Relaxed crystal structures

MgVO2 (P-1), no spin, relaxed in r2SCAN:
{"group": "P-1", "cell": {"a": 5.683, "b": 5.747, "c": 5.359, "alpha": 74.6, "beta": 74.59, "gamma": 60.11}, "sites": [["V", "2i", 0.2522, 0.2102, -0.0018], ["V", "2i", 0.211, 0.7859, -0.0006], ["Mg", "1b", 0, 0, 0.5], ["Mg", "1f", 0.5, 0, 0.5], ["Mg", "1g", 0, 0.5, 0.5], ["Mg", "1h", 0.5, 0.5, 0.5], ["O", "2i", 0.3751, 0.373, 0.2453], ["O", "2i", 0.8738, 0.3771, 0.257], ["O", "2i", 0.3739, 0.8628, 0.2691], ["O", "2i", 0.8697, 0.873, 0.2826]]}
